Relaxed structures: I-4 ZnGa2Te4(100) on F-43m ZnTe(100)

1 cell of ZnGa2Te4(100) on 4 of ZnTe(100), with [010] along [001]; the film is strained by +2.9% and +1.8% in the plane and −2.1% along its normal. The learned potential PET-MAD placed the film on the substrate, for up to three pairs of terminations. DFT then relaxed up to 6 Å on each side of the interface, with the rest of the substrate held and the rest of the film rigid, and the same atoms of each slab alone.

The interface (16 Ga, 56 Te and 32 Zn atoms), relaxed in r2SCAN+rVV10:
104
Lattice="4.303 4.303 0 -8.606 8.606 0 0 0 56" pbc="T T F"
Te 0.005 6.438 6.939
Te -4.298 10.741 6.939
Zn -1.569 6.461 8.866
Zn 1.576 6.464 8.871
Zn -5.872 10.764 8.866
Zn -2.727 10.767 8.871
Te -2.152 4.312 10.262
Te 2.153 4.307 10.26
Te -6.455 8.615 10.262
Te -2.15 8.61 10.26
Zn 0 0.021 11.8
Zn -4.303 4.324 11.8
Zn 0.001 4.281 11.798
Zn -4.302 8.584 11.798
Te 0 2.151 13.312
Te -4.303 6.455 13.312
Te 0 6.455 13.312
Te -4.303 10.758 13.312
Zn -2.151 2.151 14.833
Zn 2.151 2.151 14.833
Zn -6.455 6.455 14.833
Zn -2.152 6.455 14.833
Te -2.151 4.303 16.355
Te 2.151 4.303 16.355
Te -6.455 8.606 16.355
Te -2.151 8.606 16.355
Zn 0 0 17.876
Zn -4.303 4.303 17.876
Zn 0 4.303 17.876
Zn -4.303 8.606 17.876
Te 0 2.151 19.397
Te -4.303 6.455 19.397
Te 0 6.455 19.397
Te -4.303 10.758 19.397
Zn -2.152 2.176 20.911
Zn -2.151 6.456 20.925
Zn -2.152 10.728 20.915
Zn -6.455 10.755 20.901
Te -2.157 4.302 22.445
Te 2.141 4.307 22.413
Te -6.457 8.601 22.41
Te -2.148 8.598 22.446
Zn 0.007 4.417 23.942
Zn -4.325 8.469 23.947
Zn -4.309 12.876 23.891
Zn -4.305 4.342 24.015
Te -0.004 2.153 25.418
Te -4.268 10.728 25.416
Te -4.155 6.45 25.527
Te -0.13 6.468 25.523
Ga 2.046 6.417 26.931
Zn -6.326 6.475 26.921
Ga -6.413 10.754 26.968
Te -2.155 4.394 28.26
Te -2.137 8.476 28.256
Te 2.282 4.301 28.491
Te -6.55 8.61 28.494
Zn -0.027 4.298 29.841
Ga -4.257 8.59 29.824
Ga -0.002 8.598 29.819
Te 0.007 2.021 31.189
Te -4.292 10.851 31.184
Te -4.175 6.446 31.369
Te -0.094 6.457 31.388
Ga -2.13 2.135 32.745
Zn -6.446 6.456 32.749
Ga -6.443 10.746 32.74
Te -2.14 4.396 34.109
Te -2.145 8.476 34.114
Te 2.279 4.295 34.294
Te -6.549 8.608 34.313
Ga -4.291 4.291 35.665
Zn 0.008 4.304 35.674
Ga -4.282 8.589 35.669
Te 0.007 2.021 37.039
Te -4.292 10.851 37.034
Te -4.175 6.446 37.219
Te -0.094 6.457 37.238
Ga -2.13 2.135 38.594
Zn -6.446 6.456 38.599
Ga -6.443 10.746 38.59
Te -2.14 4.396 39.959
Te -2.145 8.476 39.964
Te 2.279 4.295 40.144
Te -6.549 8.608 40.163
Ga -4.291 4.291 41.515
Zn 0.008 4.304 41.524
Ga -4.282 8.589 41.519
Te 0.007 2.021 42.889
Te -4.292 10.851 42.884
Te -4.175 6.446 43.069
Te -0.094 6.457 43.088
Ga -2.115 2.129 44.447
Ga 2.163 2.165 44.441
Zn -6.471 6.494 44.441
Te -2.257 4.391 45.773
Te -2.031 8.511 45.762
Te 2.262 4.294 46.034
Te -6.549 8.641 46.064
Ga -4.211 7.979 47
Zn -0.08 4.938 47.062
Ga 0.032 8.517 47.564
Te -4.351 6.412 48.965
Te 0.062 6.463 49.061

The strained slab of I-4 ZnGa2Te4(100) alone (16 Ga, 32 Te and 8 Zn atoms), relaxed in r2SCAN+rVV10:
56
Lattice="4.303 4.303 0 -8.606 8.606 0 0 0 38.4" pbc="T T F"
Te -4.311 10.664 7.278
Te 0.036 2.218 7.386
Ga -6.363 10.725 8.762
Ga -1.527 2.041 9.341
Zn -2.782 10.86 9.265
Te -2.201 4.387 10.265
Te -2.137 8.5 10.289
Te 2.231 4.178 10.564
Te -6.533 8.722 10.566
Zn -0.051 4.329 11.893
Ga -4.272 8.571 11.877
Ga -0.018 8.597 11.884
Te -4.292 10.851 13.246
Te 0.007 2.021 13.252
Te -4.175 6.446 13.431
Te -0.094 6.457 13.45
Ga -2.13 2.135 14.807
Zn -6.446 6.456 14.811
Ga -6.443 10.746 14.802
Te -2.14 4.396 16.171
Te -2.145 8.476 16.176
Te 2.279 4.295 16.356
Te -6.549 8.608 16.375
Ga -4.291 4.291 17.727
Zn 0.008 4.304 17.736
Ga -4.282 8.589 17.732
Te 0.007 2.021 19.101
Te -4.292 10.851 19.096
Te -4.175 6.446 19.281
Te -0.094 6.457 19.3
Ga -2.13 2.135 20.656
Zn -6.446 6.456 20.661
Ga -6.443 10.746 20.652
Te -2.14 4.396 22.021
Te -2.145 8.476 22.026
Te 2.279 4.295 22.206
Te -6.549 8.608 22.225
Ga -4.291 4.291 23.577
Zn 0.008 4.304 23.586
Ga -4.282 8.589 23.581
Te -4.292 10.851 24.946
Te 0.007 2.021 24.951
Te -4.175 6.446 25.131
Te -0.094 6.457 25.15
Ga -2.115 2.129 26.509
Ga 2.163 2.165 26.503
Zn -6.471 6.494 26.503
Te -2.257 4.391 27.835
Te -2.031 8.511 27.825
Te 2.262 4.294 28.096
Te -6.549 8.641 28.126
Zn -0.08 4.938 29.124
Ga -4.211 7.979 29.062
Ga 0.032 8.517 29.626
Te -4.351 6.412 31.027
Te 0.062 6.463 31.123

The interface (16 Ga, 56 Te and 32 Zn atoms), relaxed in r2SCAN+rVV10:
104
Lattice="4.303 4.303 0 -8.606 8.606 0 0 0 56" pbc="T T F"
Zn -0.003 0.005 7.104
Zn -4.306 4.308 7.104
Te 0.004 6.177 7.148
Te -4.299 10.48 7.148
Te 0.002 2.439 7.152
Te -4.301 6.742 7.152
Zn -2.15 2.154 8.743
Zn -6.453 6.457 8.743
Zn -2.148 6.455 8.741
Zn -6.451 10.758 8.741
Te -2.165 4.304 10.279
Te 2.165 4.303 10.278
Te -6.468 8.607 10.279
Te -2.138 8.606 10.278
Zn 0 0 11.803
Zn -4.303 4.303 11.803
Zn 0 4.303 11.803
Zn -4.303 8.606 11.803
Te 0 2.151 13.325
Te -4.303 6.455 13.325
Te 0 6.455 13.325
Te -4.303 10.758 13.325
Zn -2.151 2.151 14.846
Zn 2.151 2.151 14.846
Zn -6.455 6.455 14.846
Zn -2.152 6.455 14.846
Te -2.151 4.303 16.367
Te 2.151 4.303 16.367
Te -6.455 8.606 16.367
Te -2.151 8.606 16.367
Zn 0 0 17.889
Zn -4.303 4.303 17.889
Zn 0 4.303 17.889
Zn -4.303 8.606 17.889
Te 0.03 2.164 19.416
Te -0.03 6.437 19.414
Te -4.335 6.46 19.398
Te -4.282 10.75 19.409
Zn 2.152 6.449 20.897
Zn -2.22 6.462 20.946
Zn -6.399 10.746 20.962
Zn -2.153 10.747 20.989
Te -2.436 4.267 22.511
Zn 0.001 4.305 22.512
Te 2.439 4.328 22.525
Te -6.624 8.614 22.521
Te -1.961 8.578 22.492
Zn -4.284 8.554 23.534
Te -4.243 6.292 25.102
Te -4.216 10.952 25.1
Ga -6.347 6.46 26.556
Ga -5.835 10.636 27.047
Zn -2.654 6.587 27.052
Te -2.08 4.201 28.034
Te 2.135 4.396 27.993
Te -6.358 8.498 28.337
Te -2.173 8.75 28.336
Ga -4.206 4.286 29.634
Ga 0.036 4.305 29.631
Zn 4.256 4.338 29.644
Te -4.254 6.562 30.998
Te -4.259 10.641 31.003
Te -0.057 2.168 31.202
Te 0.165 6.46 31.183
Ga -6.405 6.456 32.554
Zn -2.106 6.469 32.563
Ga -6.396 10.755 32.558
Te -2.107 4.186 33.928
Te 2.2 4.41 33.923
Te -6.289 8.611 34.108
Te -2.209 8.622 34.127
Ga -4.245 4.3 35.483
Ga 0.049 4.305 35.479
Zn -8.56 8.621 35.488
Te -4.254 6.562 36.848
Te -4.259 10.641 36.853
Te 0.165 6.46 37.033
Te -0.057 2.168 37.052
Ga -6.405 6.456 38.404
Zn -2.106 6.469 38.413
Ga -6.396 10.755 38.408
Te -2.107 4.186 39.778
Te 2.2 4.41 39.773
Te -6.289 8.611 39.958
Te -2.209 8.622 39.977
Ga -4.245 4.3 41.333
Ga 0.049 4.305 41.328
Zn -8.56 8.621 41.338
Te -4.254 6.562 42.698
Te -4.259 10.641 42.703
Te -0.057 2.168 42.902
Te 0.165 6.46 42.883
Ga -6.405 6.482 44.255
Zn -2.131 6.508 44.255
Ga -6.381 10.749 44.261
Te -1.993 4.222 45.576
Te 2.083 4.405 45.587
Te -6.307 8.611 45.848
Te -2.209 8.655 45.878
Ga 0.129 7.993 46.813
Zn -0.043 0.648 46.876
Ga 0.07 4.228 47.378
Te -0.011 6.426 48.778
Te 0.099 2.174 48.875
